Relaxed structures: Ge/Zn0.875Mg0.125Se on Ge(110)

Each layer is strained to the substrate's lattice, and an alloy is one quasirandom cell.

A superlattice of the two layers (Ge64Mg4Se32Zn28), relaxed in r2SCAN:
128
Lattice="7.9903 0 0 0 11.3 0 0 0 32.1277" pbc="T T T"
Ge 5.998 4.284 0.943
Ge 1.993 9.947 0.934
Ge 5.984 9.957 0.938
Ge 1.985 4.266 0.965
Ge 3.992 0.044 1.141
Ge 7.982 0.042 1.109
Ge 0.004 5.669 1.132
Ge 3.983 5.658 1.11
Ge 0 1.593 3.006
Ge 3.984 1.593 3.027
Ge 1.993 3 3.042
Ge 5.987 2.996 3.017
Ge 3.996 7.244 2.99
Ge 7.982 7.255 3.002
Ge 1.996 8.654 3.007
Ge 5.986 8.672 3.011
Ge 7.985 0.149 4.991
Ge 3.993 0.152 5.006
Ge 1.993 4.406 5.029
Ge 5.989 4.395 5.017
Ge 3.995 5.812 4.988
Ge 7.983 5.813 4.991
Ge 1.996 10.041 5.018
Ge 5.988 10.038 5.03
Ge 3.992 1.572 6.996
Ge 7.989 1.569 6.989
Ge 1.995 2.984 7.018
Ge 5.991 2.982 7.014
Ge 3.994 7.22 6.992
Ge 7.987 7.221 6.994
Ge 1.995 8.63 7.015
Ge 5.991 8.632 7.024
Ge 0 0.157 8.989
Ge 3.994 0.157 8.989
Ge 1.996 4.394 9.015
Ge 5.993 4.394 9.011
Ge 0 5.806 8.988
Ge 3.994 5.805 8.988
Ge 1.997 10.043 9.013
Ge 5.992 10.046 9.017
Ge 0.002 1.568 10.985
Ge 3.996 1.57 10.978
Ge 1.998 2.98 11.012
Ge 5.995 2.98 11.011
Ge 0.001 7.216 10.983
Ge 3.997 7.215 10.985
Ge 1.999 8.628 11.013
Ge 5.994 8.628 11.012
Ge 0.003 0.177 12.989
Ge 3.998 0.178 12.975
Ge 2 4.414 13.003
Ge 5.996 4.413 13.005
Ge 0.003 5.826 12.987
Ge 3.998 5.825 12.991
Ge 2.002 10.068 13.002
Ge 5.995 10.067 12.998
Ge 2.002 2.854 14.894
Ge 5.996 2.854 14.899
Ge 2.003 8.512 14.899
Ge 5.995 8.511 14.89
Ge 3.998 1.456 15.047
Ge 0.005 1.459 15.066
Ge 0.004 7.121 15.054
Ge 4 7.115 15.063
Zn 0.006 5.632 16.921
Zn 3.998 5.638 16.946
Zn 0.008 11.279 16.948
Zn 3.998 11.275 16.92
Se 1.999 4.161 17.01
Se 6.001 4.158 17.02
Se 2.002 9.789 17.042
Se 5.998 9.793 17.017
Se 0.009 1.274 19.041
Se 3.999 1.328 18.968
Zn 1.989 2.687 18.987
Zn 6.014 2.693 19.01
Se 0.003 6.874 19.037
Zn 1.982 8.289 19.016
Zn 6.012 8.288 18.972
Se 3.997 6.905 19.055
Se 6.047 9.739 20.929
Se 1.999 4.061 21.006
Se 5.995 4.087 21.023
Zn 0.017 5.478 21.034
Zn 3.981 5.483 21.037
Se 1.952 9.688 21.022
Zn 0.02 11.17 21.031
Mg 3.989 11.179 21.021
Zn 1.983 2.689 23.036
Zn 6.009 2.696 23.04
Zn 1.981 8.307 23.04
Mg 5.997 8.321 23.014
Se 0.001 1.259 23.05
Se 3.997 1.312 23.1
Se 0.045 6.845 23.051
Se 3.941 6.859 23.052
Se 1.991 4.079 25.043
Se 6 4.1 25.04
Se 1.997 9.732 25.039
Zn 0.014 5.485 25.063
Zn 3.982 5.485 25.067
Se 5.989 9.786 25.073
Zn 0.013 11.167 25.069
Zn 3.979 11.177 25.07
Se 3.993 1.321 27.029
Zn 1.985 2.687 27.033
Zn 6.007 2.697 27.036
Zn 1.983 8.307 27.034
Zn 6.004 8.309 27.009
Se 0.005 1.272 27.073
Se 3.994 6.903 27.068
Se 7.989 6.885 27.063
Se 1.998 4.046 29.046
Se 5.992 4.077 29.05
Se 1.952 9.674 29.048
Se 6.041 9.731 28.973
Zn 0.019 5.454 29.058
Zn 3.976 5.459 29.054
Zn 0.021 11.147 29.066
Mg 3.982 11.169 29.093
Se 7.989 1.309 31.076
Se 0.073 6.874 31.085
Se 3.913 6.891 31.071
Mg 5.998 8.348 31.07
Se 3.994 1.372 31.168
Zn 1.973 2.82 31.188
Zn 6.015 2.824 31.177
Zn 1.98 8.453 31.183
